Relaxed surfaces of SrAl12O19 (P63/mmc)

Miller indices refer to the conventional cell with roughly a = 5.6 Å, c = 22.2 Å. A slab's termination, or an adsorbate's site, needn't be the most stable one. Unless it was free, the lattice is the bulk crystal's, which may come from another functional.

A (11-24) slab (120 Al, 190 O and 10 Sr atoms), relaxed in r2SCAN:
320
Lattice="9.6509 0 0 0 24.5928 0 0 0 28.3051" pbc="T T F"
O 0.311 7.084 7.505
O 9.34 19.381 7.505
O 5.644 3.764 7.838
O 4.007 16.06 7.838
O 0.183 1.858 8.162
O 9.468 14.154 8.162
Al 1.705 7.489 8.349
O 4.382 11.074 8.277
Al 7.946 19.785 8.349
O 5.269 23.37 8.277
O 3.185 8.506 8.584
O 6.466 20.802 8.584
Sr 7.733 3.535 8.652
O 8.241 8.771 8.69
O 9.098 11.412 8.687
Sr 1.918 15.831 8.652
O 1.41 21.067 8.69
O 0.553 23.709 8.687
Al 1.69 2.251 8.916
O 7.326 6.189 8.897
Al 8.879 6.951 8.886
Al 7.961 14.547 8.916
O 2.325 18.486 8.897
Al 0.772 19.247 8.886
Al 9.001 0.505 8.977
O 2.549 6.096 8.957
Al 0.65 12.801 8.977
O 7.102 18.393 8.957
O 2.928 3.553 9.087
Al 5.469 12.15 9.055
O 6.723 15.85 9.087
Al 4.182 24.447 9.055
O 2.659 0.804 9.173
Al 4.733 3.854 9.219
Al 6.653 9.128 9.159
O 6.992 13.1 9.173
Al 4.918 16.15 9.219
Al 2.997 21.424 9.159
O 7.379 1.04 9.313
Al 9.636 9.808 9.293
Al 3.277 10.215 9.309
O 2.272 13.336 9.313
Al 0.015 22.105 9.293
Al 6.374 22.512 9.309
Al 3.949 7.067 9.465
Al 5.702 19.363 9.465
O 1.59 10.624 9.687
O 8.061 22.92 9.687
O 0.801 8.176 9.816
O 6.511 10.744 9.772
O 8.85 20.473 9.816
O 3.14 23.04 9.772
Al 1.717 4.754 9.948
O 5.527 8.012 9.886
Al 7.934 17.051 9.948
O 4.124 20.309 9.886
O 0.08 5.589 10.012
O 9.571 17.886 10.012
O 4.829 5.588 10.13
O 4.822 17.884 10.13
Al 8.04 11.838 10.193
Al 1.611 24.135 10.193
O 1 3.027 10.409
O 8.651 15.323 10.409
O 5.568 2.925 10.54
Al 6.56 6.316 10.471
O 4.083 15.221 10.54
Al 3.091 18.613 10.471
O 4.871 0.303 10.6
O 4.78 12.6 10.6
O 0.062 0.484 10.718
O 9.589 12.781 10.718
Al 6.516 1.195 10.917
O 8.92 10.188 10.942
Al 3.135 13.491 10.917
O 0.731 22.484 10.942
O 4.095 10.055 11.002
O 5.556 22.352 11.002
O 7.998 7.433 11.186
O 3.323 7.478 11.176
O 1.653 19.73 11.186
O 6.328 19.774 11.176
O 7.272 4.959 11.387
Al 1.596 8.01 11.415
O 2.379 17.256 11.387
Al 8.055 20.306 11.415
O 2.514 4.949 11.52
Al 0.829 11.274 11.497
Al 5.619 11.256 11.523
O 7.137 17.246 11.52
Al 4.032 23.552 11.523
Al 8.822 23.571 11.497
O 7.879 2.348 11.667
Al 9.628 2.301 11.658
Al 8.88 5.756 11.671
Al 4.82 8.506 11.697
Al 0.023 14.597 11.658
O 1.772 14.644 11.667
Al 0.771 18.052 11.671
Al 4.831 20.802 11.697
Sr 3.329 2.322 11.779
O 7.202 12.088 11.818
Sr 6.322 14.618 11.779
O 2.449 24.385 11.818
Al 4.078 5.766 11.906
O 2.398 12.035 11.892
Al 5.573 18.063 11.906
O 7.253 24.332 11.892
Al 8.056 9.015 11.997
Al 1.595 21.311 11.997
Al 6.447 3.484 12.223
O 6.324 9.506 12.159
O 1.614 9.583 12.247
Al 3.204 15.78 12.223
O 3.327 21.803 12.159
O 8.037 21.88 12.247
O 5.558 6.9 12.278
O 4.093 19.196 12.278
O 0.749 6.813 12.439
O 8.902 19.109 12.439
O 0.017 4.346 12.619
O 9.634 16.643 12.619
O 4.834 4.357 12.699
Al 3.181 10.639 12.73
O 4.817 16.653 12.699
Al 6.47 22.936 12.73
O 5.685 1.776 12.791
O 3.966 14.073 12.791
O 0.886 1.682 13.035
O 8.765 13.978 13.035
Al 1.625 5.12 13.103
O 0.034 11.408 13.147
O 4.815 11.414 13.143
Al 8.026 17.416 13.103
O 4.836 23.71 13.143
O 9.617 23.705 13.147
O 4.077 8.927 13.347
O 5.573 21.224 13.347
Al 8.061 12.244 13.538
Al 1.59 24.54 13.538
O 3.228 6.194 13.641
O 8.905 8.845 13.553
O 6.423 18.49 13.641
O 0.746 21.142 13.553
O 8.163 6.225 13.652
O 1.487 18.522 13.652
Al 6.451 6.675 13.835
Al 3.2 18.971 13.835
O 2.436 3.731 13.946
O 7.239 3.691 13.931
O 2.411 15.988 13.931
O 7.215 16.027 13.946
Al 0.827 10.016 14.027
Al 5.618 9.987 13.994
Al 4.033 22.283 13.994
Al 8.824 22.312 14.027
O 3.093 1.098 14.153
Al 4.854 1.098 14.153
Sr 8.007 1.098 14.153
Al 0 7.247 14.153
Sr 1.644 13.395 14.153
Al 4.797 13.395 14.153
O 6.558 13.395 14.153
Al 0 19.543 14.153
Al 4.033 4.506 14.311
Al 8.824 4.477 14.278
Al 0.827 16.774 14.278
Al 5.618 16.803 14.311
O 2.411 10.802 14.374
O 7.215 10.763 14.359
O 2.436 23.059 14.359
O 7.239 23.098 14.374
Al 3.2 7.818 14.47
Al 6.451 20.115 14.47
O 1.487 8.268 14.653
O 6.423 8.3 14.664
O 3.228 20.596 14.664
O 8.163 20.564 14.653
Al 1.59 2.249 14.767
O 0.746 5.648 14.752
Al 8.061 14.546 14.767
O 8.905 17.944 14.752
O 5.573 5.566 14.958
O 4.077 17.862 14.958
O 4.836 3.08 15.162
O 9.617 3.085 15.158
Al 8.026 9.373 15.202
O 0.034 15.381 15.158
O 4.815 15.376 15.162
Al 1.625 21.67 15.202
O 0.886 0.515 15.27
O 8.765 12.811 15.27
O 5.685 0.421 15.514
O 3.966 12.717 15.514
Al 6.47 3.854 15.575
O 4.817 10.137 15.606
Al 3.181 16.15 15.575
O 4.834 22.433 15.606
O 9.634 10.147 15.686
O 0.017 22.443 15.686
O 8.902 7.681 15.866
O 0.749 19.977 15.866
O 4.093 7.593 16.027
O 5.558 19.89 16.027
O 8.037 4.91 16.058
O 3.327 4.987 16.146
Al 3.204 11.01 16.082
O 1.614 17.206 16.058
O 6.324 17.283 16.146
Al 6.447 23.306 16.082
Al 1.595 5.478 16.308
Al 8.056 17.775 16.308
O 7.253 2.458 16.413
Al 5.573 8.727 16.399
O 2.398 14.754 16.413
Al 4.078 21.023 16.399
O 2.449 2.405 16.487
Sr 6.322 12.171 16.526
O 7.202 14.701 16.487
Sr 3.329 24.468 16.526
Al 4.831 5.988 16.608
Al 0.771 8.737 16.634
O 1.772 12.146 16.638
Al 0.023 12.193 16.648
Al 4.82 18.284 16.608
Al 8.88 21.034 16.634
O 7.879 24.442 16.638
Al 9.628 24.489 16.648
Al 4.032 3.237 16.782
Al 8.822 3.219 16.808
O 7.137 9.544 16.785
Al 0.829 15.515 16.808
Al 5.619 15.534 16.782
O 2.514 21.84 16.785
Al 8.055 6.483 16.891
O 2.379 9.534 16.918
Al 1.596 18.78 16.891
O 7.272 21.83 16.918
O 6.328 7.015 17.129
O 1.653 7.06 17.119
O 3.323 19.312 17.129
O 7.998 19.356 17.119
O 5.556 4.438 17.303
O 4.095 16.734 17.303
Al 6.516 1.002 17.388
O 0.731 4.305 17.363
Al 3.135 13.298 17.388
O 8.92 16.602 17.363
O 0.062 1.712 17.587
O 9.589 14.009 17.587
O 4.871 1.894 17.705
O 4.78 14.19 17.705
Al 3.091 8.177 17.834
O 4.083 11.568 17.765
Al 6.56 20.473 17.834
O 5.568 23.865 17.765
O 8.651 11.467 17.896
O 1 23.763 17.896
Al 1.611 2.655 18.113
Al 8.04 14.951 18.113
O 4.822 8.905 18.175
O 4.829 21.202 18.175
O 9.571 8.904 18.293
O 0.08 21.2 18.293
O 4.124 6.481 18.419
Al 7.934 9.739 18.357
O 5.527 18.777 18.419
Al 1.717 22.035 18.357
O 3.14 3.749 18.533
O 8.85 6.317 18.489
O 6.511 16.046 18.533
O 0.801 18.613 18.489
O 8.061 3.87 18.618
O 1.59 16.166 18.618
Al 5.702 7.427 18.84
Al 3.949 19.723 18.84
O 7.379 1.157 18.992
Al 6.374 4.278 18.996
Al 0.015 4.685 19.012
O 2.272 13.454 18.992
Al 3.277 16.574 18.996
Al 9.636 16.981 19.012
O 2.659 1.393 19.132
Al 2.997 5.366 19.146
Al 4.918 10.639 19.086
O 6.992 13.69 19.132
Al 6.653 17.662 19.146
Al 4.733 22.936 19.086
O 6.723 10.94 19.218
O 2.928 23.236 19.218
Al 9.001 1.692 19.328
Al 4.182 2.343 19.25
O 7.102 8.397 19.348
Al 0.65 13.988 19.328
Al 5.469 14.639 19.25
O 2.549 20.693 19.348
Al 0.772 7.543 19.419
O 2.325 8.304 19.408
Al 7.961 12.242 19.389
Al 8.879 19.839 19.419
O 7.326 20.6 19.408
Al 1.69 24.539 19.389
O 0.553 3.081 19.618
O 1.41 5.723 19.615
O 9.098 15.377 19.618
O 8.241 18.019 19.615
O 6.466 5.987 19.721
Sr 1.918 10.959 19.653
O 3.185 18.284 19.721
Sr 7.733 23.255 19.653
O 5.269 3.419 20.028
Al 7.946 7.005 19.956
O 4.382 15.716 20.028
Al 1.705 19.301 19.956
O 0.183 0.339 20.143
O 9.468 12.635 20.143
O 4.007 10.73 20.468
O 5.644 23.026 20.468
O 9.34 7.409 20.8
O 0.311 19.705 20.8

A (10-14) slab (72 Al, 114 O and 6 Sr atoms), relaxed in r2SCAN:
192
Lattice="5.572 0 0 0 29.2092 0 0 0 27.4725" pbc="T T F"
Sr 2.786 3.289 7.744
O 0 2.454 7.816
O 0 5.562 7.903
O 2.786 5.6 7.923
O 0 28.299 8.1
O 2.786 25.862 8.288
Al 0 0.827 8.403
O 0 25.927 8.53
Al 1.405 27.083 8.546
Al 4.167 27.083 8.546
O 2.786 28.317 8.562
O 1.336 7.818 8.788
O 4.236 7.818 8.788
Al 2.786 8.634 8.776
Al 1.365 5.869 8.92
Al 4.207 5.869 8.92
Al 2.786 12.048 9.354
O 2.786 10.257 9.506
O 1.283 1.156 9.578
O 4.289 1.156 9.578
Al 0 2.99 9.717
O 1.422 4.101 9.713
O 4.15 4.101 9.713
O 1.304 18.782 9.799
O 4.268 18.782 9.799
Al 0 19.968 9.83
Al 2.786 0.381 9.862
O 0 10.003 9.87
O 1.24 21.419 9.868
O 4.332 21.419 9.868
Al 2.786 25.103 9.913
Al 0 8.172 9.959
Al 0 22.699 10.142
O 1.277 24.09 10.232
O 4.295 24.09 10.232
O 1.347 12.305 10.269
O 4.225 12.305 10.269
Al 0 25.574 10.343
O 1.476 26.71 10.405
O 4.096 26.71 10.405
O 2.786 6.198 10.522
O 0 6.38 10.466
Al 0 13.496 10.63
Al 2.786 15.735 10.628
O 1.299 14.885 10.719
O 4.273 14.885 10.719
Al 2.786 21.2 10.718
Al 2.786 4.33 10.899
Al 1.341 10.459 10.996
Al 4.231 10.459 10.996
O 1.338 8.58 11.433
O 4.234 8.58 11.433
Al 1.348 18.423 11.509
Al 4.224 18.423 11.509
O 2.786 28.869 11.473
Sr 0 29.198 11.485
O 0 2.54 11.583
O 2.786 2.643 11.631
O 2.786 17.169 11.598
Al 2.786 7.516 11.699
O 0 17.196 11.727
Al 2.786 27.061 11.73
O 2.786 19.747 11.852
O 0 19.784 11.852
O 0 22.647 12.02
O 2.786 25.191 12.046
Al 0 5.649 12.077
O 2.786 10.777 12.092
O 2.786 22.621 12.052
Al 1.376 24.003 12.214
Al 4.196 24.003 12.214
O 0 25.2 12.182
O 0 10.737 12.295
Al 0 15.506 12.291
O 1.469 4.684 12.426
O 4.103 4.684 12.426
O 0 13.492 12.432
Sr 2.786 13.379 12.685
Al 1.392 2.748 12.753
Al 4.18 2.748 12.753
Al 0 8.844 12.852
Al 0 21.137 12.985
O 1.535 27.476 13.146
O 4.037 27.476 13.146
O 0 7.011 13.319
O 1.366 0.993 13.418
O 4.206 0.993 13.418
O 2.786 6.871 13.357
O 1.459 15.562 13.437
O 4.113 15.562 13.437
Al 2.786 29.027 13.446
Al 2.786 16.85 13.517
Al 0 12.133 13.566
O 1.52 18.277 13.553
O 4.052 18.277 13.553
Al 2.786 5.038 13.736
Al 2.786 19.643 13.736
O 1.52 21.009 13.92
O 4.052 21.009 13.92
Al 0 27.153 13.907
Al 2.786 10.259 14.026
Al 2.786 22.436 13.955
O 1.459 23.724 14.035
O 4.113 23.724 14.035
O 2.786 3.206 14.116
O 1.366 9.084 14.054
O 4.206 9.084 14.054
O 0 3.066 14.154
O 1.535 11.81 14.326
O 4.037 11.81 14.326
Al 0 18.149 14.487
Al 0 1.233 14.621
Al 1.392 7.329 14.719
Al 4.18 7.329 14.719
Sr 2.786 25.907 14.788
O 1.469 5.392 15.047
O 4.103 5.392 15.047
O 0 25.794 15.041
Al 0 23.78 15.182
O 0 28.549 15.178
O 0 14.086 15.29
Al 1.376 15.283 15.259
Al 4.196 15.283 15.259
Al 0 4.428 15.395
O 2.786 14.095 15.426
O 2.786 16.665 15.421
O 2.786 28.509 15.381
O 0 16.639 15.453
O 0 19.502 15.621
O 2.786 19.539 15.62
Al 2.786 12.225 15.743
O 0 22.09 15.746
Al 2.786 2.561 15.773
O 2.786 7.433 15.841
O 0 7.537 15.89
O 2.786 22.117 15.875
O 1.338 1.497 16.039
O 4.234 1.497 16.039
Sr 0 10.088 15.987
O 2.786 10.417 15.999
Al 1.348 20.863 15.964
Al 4.224 20.863 15.964
Al 1.341 28.827 16.476
Al 4.231 28.827 16.476
Al 2.786 5.747 16.574
Al 2.786 18.087 16.754
Al 2.786 23.551 16.845
O 1.299 24.401 16.753
O 4.273 24.401 16.753
Al 0 25.79 16.842
O 0 3.697 17.006
O 2.786 3.879 16.95
O 1.476 12.576 17.068
O 4.096 12.576 17.068
Al 0 13.712 17.129
O 1.277 15.196 17.241
O 4.295 15.196 17.241
O 1.347 26.981 17.203
O 4.225 26.981 17.203
Al 0 16.587 17.331
Al 0 1.904 17.513
O 0 0.074 17.603
Al 2.786 9.696 17.611
Al 2.786 14.183 17.56
O 1.24 17.867 17.605
O 4.332 17.867 17.605
Al 0 19.318 17.643
O 1.304 20.504 17.673
O 4.268 20.504 17.673
O 1.422 5.975 17.76
O 4.15 5.975 17.76
Al 0 7.087 17.755
O 1.283 8.921 17.894
O 4.289 8.921 17.894
O 2.786 29.029 17.967
Al 2.786 27.238 18.119
Al 1.365 4.208 18.552
Al 4.207 4.208 18.552
Al 2.786 1.442 18.696
O 1.336 2.259 18.684
O 4.236 2.259 18.684
O 2.786 10.969 18.91
Al 1.405 12.203 18.926
Al 4.167 12.203 18.926
O 0 13.359 18.942
Al 0 9.25 19.07
O 2.786 13.424 19.184
O 0 10.987 19.373
O 2.786 4.477 19.549
O 0 4.515 19.57
Sr 2.786 6.787 19.728
O 0 7.622 19.657

A (10-17) slab (96 Al, 152 O and 8 Sr atoms), relaxed in r2SCAN with the first 103 atoms held:
256
Lattice="5.572 0 0 2.786 40.2689 0 0 0 26.1738" pbc="T T F"
Al 5.572 31.11 11.127
O 4.278 18.783 11.234
O 6.866 18.783 11.234
Al 2.786 33.167 11.343
Al 2.786 21.718 11.429
O 5.572 10.422 11.486
Al 4.192 36.162 11.538
Al 6.952 36.162 11.538
Sr 2.786 10.301 11.565
Al 4.192 24.696 11.599
Al 6.952 24.696 11.599
O 2.786 14.198 11.661
O 5.572 14.233 11.672
O 4.199 34.358 11.678
O 6.945 34.358 11.678
O 4.08 38.147 11.734
O 7.064 38.147 11.734
Al 5.572 39.152 11.7
O 1.492 1.914 11.833
O 4.08 1.914 11.833
Al 5.572 12.358 11.78
Al 5.572 20.031 11.783
Al 5.572 27.703 11.787
Al 5.572 0.909 11.867
O 1.373 5.703 11.889
O 4.199 5.703 11.889
O 5.572 25.828 11.895
O 2.786 25.863 11.906
Al 1.38 3.899 12.029
Al 4.192 3.899 12.029
Al 1.38 15.365 11.968
Al 4.192 15.365 11.968
Sr 2.786 29.76 12.002
Al 2.786 18.343 12.138
O 5.572 29.639 12.081
Al 2.786 6.894 12.224
O 4.278 21.278 12.333
O 6.866 21.278 12.333
Al 5.572 8.951 12.44
O 5.572 16.684 12.537
O 2.786 16.615 12.641
Al 5.572 34.157 12.84
O 1.518 8.216 12.917
O 4.054 8.216 12.917
Al 5.572 22.69 12.9
O 1.413 12.18 13.004
O 4.159 12.18 13.004
O 2.786 32.305 13.011
O 5.572 32.309 12.974
O 5.572 36.144 12.974
O 2.786 36.267 12.954
Al 2.786 38.141 13.097
O 2.786 3.705 13.22
O 5.572 3.708 13.183
O 4.199 23.833 13.19
O 6.945 23.833 13.19
O 2.786 40.015 13.24
O 5.572 40.138 13.219
Al 2.786 13.323 13.294
O 4.304 27.797 13.277
O 6.84 27.797 13.277
Al 2.786 1.857 13.354
O 5.572 19.398 13.553
O 2.786 19.329 13.657
Al 2.786 27.062 13.754
O 1.492 14.736 13.861
O 4.08 14.736 13.861
Al 5.572 29.12 13.97
O 2.786 6.374 14.113
Al 5.572 17.671 14.056
Sr 5.572 6.253 14.192
Al 4.166 20.648 14.226
Al 6.978 20.648 14.226
Al 4.166 32.114 14.165
Al 6.978 32.114 14.165
O 2.786 10.185 14.299
O 5.572 10.15 14.288
O 4.159 30.31 14.305
O 6.985 30.31 14.305
Al 2.786 35.104 14.327
Al 2.786 8.311 14.407
Al 2.786 15.983 14.411
Al 2.786 23.655 14.414
O 4.278 34.099 14.361
O 6.866 34.099 14.361
O 1.413 1.656 14.516
O 4.159 1.656 14.516
O 2.786 21.781 14.522
O 5.572 21.815 14.533
Al 5.572 37.13 14.494
O 4.08 38.135 14.46
O 7.064 38.135 14.46
Al 1.406 11.318 14.595
Al 4.166 11.318 14.595
Sr 5.572 25.713 14.629
O 2.786 25.592 14.708
Al 4.192 40.12 14.656
Al 6.952 40.12 14.656
Al 5.572 14.295 14.765
Al 5.572 2.846 14.851
O 1.492 17.23 14.96
O 4.08 17.23 14.96
Al 2.786 4.904 15.067
O 2.786 0.052 7.721
O 5.572 4.071 7.655
O 4.218 20.492 7.813
O 6.926 20.492 7.813
O 2.786 40.232 7.781
O 5.572 7.526 7.912
Al 5.572 5.709 7.986
O 2.786 8.083 8.004
Al 2.786 9.847 8.047
O 4.338 35.781 8.117
O 6.806 35.781 8.117
Al 2.786 21.512 8.174
O 5.572 27.649 8.259
Al 5.572 21.715 8.455
O 4.049 22.847 8.451
O 7.094 22.847 8.451
O 2.786 27.688 8.52
Al 2.786 35.502 8.692
Al 5.572 37.069 8.714
O 2.786 30.077 8.821
Al 4.201 40.246 8.826
Al 6.943 40.246 8.826
Al 5.572 2.887 8.944
O 2.786 14.617 8.871
Al 4.215 28.771 8.911
Al 6.929 28.771 8.911
Sr 5.572 14.394 9.042
O 2.786 18.133 8.986
O 4.23 38.35 9.041
O 6.914 38.35 9.041
Al 1.359 7.853 9.149
Al 4.213 7.853 9.149
O 5.572 18.204 9.06
O 1.408 1.883 9.165
O 4.164 1.883 9.165
O 1.309 5.913 9.232
O 4.263 5.913 9.232
O 1.377 9.817 9.166
O 4.195 9.817 9.166
Al 1.382 19.408 9.234
Al 4.19 19.408 9.234
Al 2.786 23.945 9.163
O 2.786 33.519 9.189
Sr 5.572 34.067 9.218
O 5.572 29.954 9.313
Al 2.786 16.409 9.395
Al 5.572 26.271 9.359
Al 2.786 31.732 9.369
O 4.049 25.361 9.633
O 7.095 25.361 9.633
Al 5.572 10.784 9.717
Al 2.786 13.245 10.031
O 2.786 20.641 9.966
O 5.572 20.577 9.986
Al 2.786 5.474 10.052
O 1.257 12.343 10.123
O 4.315 12.343 10.123
Al 2.786 26.734 10.116
Al 2.786 38.299 10.155
Al 2.786 1.891 10.343
O 2.786 0.034 10.352
O 1.315 16.184 10.359
O 4.257 16.184 10.359
O 2.786 36.326 10.355
O 5.572 36.279 10.409
O 2.786 40.128 10.402
O 2.786 7.529 10.473
O 5.572 7.788 10.523
O 4.223 27.829 10.544
O 6.921 27.829 10.544
O 5.572 3.992 10.631
O 4.039 31.81 10.645
O 7.104 31.81 10.645
O 2.786 3.848 10.692
Al 5.572 5.878 10.683
Al 5.572 17.474 10.688
O 2.786 23.447 10.941
O 5.572 23.493 11.21
O 2.786 12.521 14.984
O 5.572 12.567 15.252
Al 2.786 18.539 15.506
O 5.572 32.208 15.537
O 1.254 4.213 15.554
O 4.318 4.213 15.554
O 1.435 8.182 15.647
O 4.137 8.182 15.647
O 5.572 28.151 15.558
Al 2.786 30.151 15.629
O 2.786 32.065 15.607
O 1.471 19.831 15.835
O 4.101 19.831 15.835
O 2.786 28.2 15.769
Al 5.572 34.189 15.84
O 2.786 36.101 15.803
O 2.786 39.952 15.837
O 5.572 39.997 15.783
O 5.572 35.996 15.87
Al 2.786 37.976 16.037
Al 5.572 9.279 16.077
O 4.043 23.687 16.073
O 7.1 23.687 16.073
O 2.786 15.437 16.208
O 5.572 15.373 16.228
Al 5.572 22.777 16.168
Al 2.786 25.228 16.489
Al 5.572 30.795 16.531
O 1.263 10.655 16.559
O 4.309 10.655 16.559
Al 5.572 4.285 16.828
Al 2.786 9.749 16.838
Al 5.572 19.606 16.798
Al 4.291 28.135 16.817
Al 6.853 28.135 16.817
Al 2.786 33.413 16.821
O 2.786 6.066 16.886
Sr 2.786 1.951 16.96
O 5.572 2.498 17.003
Al 5.572 12.068 17.03
Al 1.404 16.606 16.96
Al 4.168 16.606 16.96
O 4.122 29.977 16.963
O 7.022 29.977 16.963
O 2.786 17.81 17.135
O 4.135 26.232 17.068
O 7.009 26.232 17.068
O 4.285 34.076 17.09
O 6.859 34.076 17.09
O 5.572 17.882 17.208
Sr 2.786 21.619 17.158
O 4.211 37.947 17.164
O 6.933 37.947 17.164
Al 1.428 7.244 17.284
Al 4.144 7.244 17.284
O 5.572 21.4 17.32
O 5.572 5.941 17.377
Al 5.572 0.512 17.497
Al 4.218 36.126 17.515
Al 6.926 36.126 17.515
Al 5.572 39.222 17.475
O 5.572 8.331 17.674
O 1.263 13.167 17.743
O 4.309 13.167 17.743
Al 2.786 14.299 17.739
O 2.786 8.371 17.935
Al 5.572 14.502 18.02
O 1.553 0.241 18.074
O 4.019 0.241 18.074
O 5.572 27.944 18.125
Al 5.572 26.144 18.205
O 1.431 15.522 18.381
O 4.14 15.522 18.381
O 2.786 35.843 18.446
O 5.572 36.063 18.591
